Relaxed structures: Pm-3m NdHg(100) on Pnma NiGe(001)

4 cells of NdHg(100) on 3 of NiGe(001), with [011] along [100]; the film is strained by −1.1% and −4.4% in the plane and +5.1% along its normal. The learned potential PET-MAD placed the film on the substrate, for up to three pairs of terminations. DFT then relaxed up to 6 Å on each side of the interface, with the rest of the substrate held and the rest of the film rigid, and the same atoms of each slab alone.

The interface (24 Ge, 16 Hg, 16 Nd and 24 Ni atoms), relaxed in r2SCAN+rVV10:
80
Lattice="0 5.3152 0 -10.2771 0 0 0 0 40.32" pbc="T T F"
Ge -9.416 1.619 6.734
Ge -5.99 1.619 6.734
Ge -2.564 1.619 6.734
Ni -7.705 0.124 7.284
Ni -4.279 0.124 7.284
Ni -0.854 0.124 7.284
Ni -7.705 2.711 7.864
Ni -4.279 2.711 7.864
Ni -0.854 2.711 7.864
Ge -9.418 4.287 8.386
Ge -5.992 4.287 8.386
Ge -2.566 4.287 8.386
Ge -7.705 1.052 9.492
Ge -4.279 1.052 9.492
Ge -0.853 1.052 9.492
Ni -9.419 2.647 10.063
Ni -5.994 2.647 10.063
Ni -2.568 2.647 10.063
Ni -9.418 5.281 10.712
Ni -5.992 5.281 10.712
Ni -2.567 5.281 10.712
Ge -7.707 3.677 11.345
Ge -4.281 3.677 11.345
Ge -0.856 3.677 11.345
Ge -9.419 1.615 12.346
Ge -5.948 1.633 12.331
Ge -2.614 1.633 12.332
Ni -7.634 0.026 12.957
Ni -0.928 0.025 12.958
Ni -4.282 5.311 13.05
Ni -7.666 2.671 13.565
Ni -0.894 2.671 13.563
Ni -4.282 2.653 13.673
Ge -9.419 4.275 14.041
Ge -5.993 4.259 14.353
Ge -2.571 4.259 14.352
Ge -7.617 1.104 15.284
Ge -0.951 1.108 15.283
Ge -4.283 0.967 15.392
Ni -9.419 2.59 15.585
Ni -5.874 2.626 16.059
Ni -2.694 2.627 16.059
Ni -9.425 5.258 16.187
Ni -6.14 5.226 16.58
Ni -2.424 5.227 16.581
Ge -7.91 3.618 17.043
Ge -0.654 3.611 17.04
Ge -4.282 3.929 17.336
Nd -9.411 1.321 18.524
Nd -4.283 1.248 18.576
Nd -6.492 3.855 19.475
Nd -2.067 3.855 19.472
Hg -9.417 4.102 20.895
Hg -6.814 1.211 21.076
Hg -1.738 1.212 21.072
Hg -4.276 4.268 21.52
Nd -9.415 1.418 22.763
Nd -4.275 1.538 23.056
Nd -6.978 4.056 23.235
Nd -1.571 4.056 23.233
Hg -6.843 1.436 25.059
Hg -1.705 1.436 25.059
Hg -9.413 4.094 25.059
Hg -4.274 4.094 25.059
Nd -9.413 1.436 27.055
Nd -4.274 1.436 27.055
Nd -6.843 4.094 27.055
Nd -1.705 4.094 27.055
Hg -6.84 1.438 29.162
Hg -1.701 1.438 29.162
Hg -9.409 4.096 29.162
Hg -4.27 4.096 29.162
Nd -9.409 1.427 31.234
Nd -4.27 1.427 31.234
Nd -6.84 4.085 31.234
Nd -1.701 4.085 31.234
Hg -6.841 1.427 33.161
Hg -1.702 1.427 33.161
Hg -9.41 4.085 33.161
Hg -4.271 4.085 33.161

The strained slab of Pm-3m NdHg(100) alone (16 Hg and 16 Nd atoms), relaxed in r2SCAN+rVV10:
32
Lattice="0 5.3152 0 -10.2771 0 0 0 0 28" pbc="T T F"
Nd -9.399 1.371 7.325
Nd -4.261 1.371 7.325
Nd -6.83 4.029 7.325
Nd -1.691 4.029 7.325
Hg -6.83 1.374 9.114
Hg -1.692 1.374 9.114
Hg -9.4 4.032 9.114
Hg -4.261 4.032 9.114
Nd -9.4 1.377 11.146
Nd -4.262 1.377 11.146
Nd -6.831 4.035 11.146
Nd -1.693 4.035 11.146
Hg -6.832 1.378 13.075
Hg -1.693 1.378 13.075
Hg -9.401 4.036 13.075
Hg -4.262 4.036 13.075
Nd -9.401 1.378 15.072
Nd -4.262 1.378 15.072
Nd -6.832 4.036 15.072
Nd -1.693 4.036 15.072
Hg -6.828 1.38 17.178
Hg -1.689 1.38 17.178
Hg -9.397 4.038 17.178
Hg -4.258 4.038 17.178
Nd -9.397 1.369 19.251
Nd -4.258 1.369 19.251
Nd -6.828 4.027 19.251
Nd -1.689 4.027 19.251
Hg -6.829 1.369 21.177
Hg -1.69 1.369 21.177
Hg -9.398 4.027 21.177
Hg -4.26 4.027 21.177

The interface (24 Ge, 16 Hg, 16 Nd and 24 Ni atoms), relaxed in r2SCAN+rVV10:
80
Lattice="0 5.3152 0 -10.2771 0 0 0 0 40.32" pbc="T T F"
Ge -9.416 1.619 6.976
Ge -5.99 1.619 6.976
Ge -2.564 1.619 6.976
Ni -7.705 0.124 7.527
Ni -4.279 0.124 7.527
Ni -0.854 0.124 7.527
Ni -7.705 2.711 8.106
Ni -4.279 2.711 8.106
Ni -0.854 2.711 8.106
Ge -9.418 4.287 8.629
Ge -5.992 4.287 8.629
Ge -2.566 4.287 8.629
Ge -7.705 1.052 9.735
Ge -4.279 1.052 9.735
Ge -0.853 1.052 9.735
Ni -9.419 2.647 10.305
Ni -5.994 2.647 10.305
Ni -2.568 2.647 10.305
Ni -9.418 5.281 10.954
Ni -5.992 5.281 10.954
Ni -2.567 5.281 10.954
Ge -7.707 3.677 11.587
Ge -4.281 3.677 11.587
Ge -0.856 3.677 11.587
Ge -9.429 1.637 12.578
Ge -5.993 1.635 12.586
Ge -2.557 1.637 12.578
Ni -7.719 0.03 13.198
Ni -4.267 0.03 13.198
Ni -0.854 0.023 13.226
Ni -7.716 2.677 13.838
Ni -4.269 2.677 13.839
Ni -0.854 2.682 13.864
Ge -5.993 4.27 14.436
Ge -9.412 4.311 14.511
Ge -2.573 4.311 14.511
Ge -7.704 1.026 15.512
Ge -4.28 1.028 15.514
Ge -0.854 1.078 15.569
Ni -9.316 2.632 16.083
Ni -2.667 2.632 16.081
Ni -5.994 2.665 16.104
Ni -5.992 5.235 16.58
Ni -9.453 5.23 16.751
Ni -2.532 5.23 16.751
Ge -0.854 3.435 17.29
Ge -7.679 3.77 17.472
Ge -4.305 3.766 17.471
Hg -8.84 1.731 18.746
Hg -3.133 1.733 18.747
Hg -0.848 5.144 19.181
Hg -5.988 5.175 19.17
Nd -5.987 2.36 20.733
Nd -8.553 4.782 20.836
Nd -3.42 4.78 20.832
Nd -0.847 2.275 21.024
Hg -8.487 2.114 22.859
Hg -3.483 2.113 22.858
Hg -5.986 4.972 22.87
Hg -0.848 4.952 22.937
Nd -5.986 2.22 24.814
Nd -0.847 2.22 24.814
Nd -8.555 4.878 24.814
Nd -3.416 4.878 24.814
Hg -8.555 2.22 26.81
Hg -3.416 2.22 26.81
Hg -5.986 4.878 26.81
Hg -0.847 4.878 26.81
Nd -5.984 2.218 28.915
Nd -0.846 2.218 28.915
Nd -8.554 4.875 28.915
Nd -3.415 4.875 28.915
Hg -8.55 2.215 31.086
Hg -3.412 2.215 31.086
Hg -5.981 4.872 31.086
Hg -0.843 4.872 31.086
Nd -5.98 2.209 33.053
Nd -0.841 2.209 33.053
Nd -8.549 4.866 33.053
Nd -3.41 4.866 33.053

The strained slab of Pm-3m NdHg(100) alone (16 Hg and 16 Nd atoms), relaxed in r2SCAN+rVV10:
32
Lattice="0 5.3152 0 -10.2771 0 0 0 0 28" pbc="T T F"
Hg -8.548 2.233 7.142
Hg -3.41 2.233 7.142
Hg -5.979 4.89 7.142
Hg -0.84 4.89 7.142
Nd -5.979 2.233 9.035
Nd -0.84 2.233 9.035
Nd -8.548 4.89 9.035
Nd -3.41 4.89 9.035
Hg -8.549 2.236 11.009
Hg -3.41 2.236 11.009
Hg -5.98 4.893 11.009
Hg -0.841 4.893 11.009
Nd -5.98 2.237 12.94
Nd -0.841 2.237 12.94
Nd -8.549 4.894 12.94
Nd -3.41 4.894 12.94
Hg -8.549 2.237 14.936
Hg -3.41 2.237 14.936
Hg -5.98 4.894 14.936
Hg -0.841 4.894 14.936
Nd -5.979 2.234 17.041
Nd -0.84 2.234 17.041
Nd -8.548 4.892 17.041
Nd -3.409 4.892 17.041
Hg -8.545 2.231 19.211
Hg -3.406 2.231 19.211
Hg -5.975 4.889 19.211
Hg -0.837 4.889 19.211
Nd -5.974 2.225 21.178
Nd -0.835 2.225 21.178
Nd -8.543 4.883 21.178
Nd -3.405 4.883 21.178
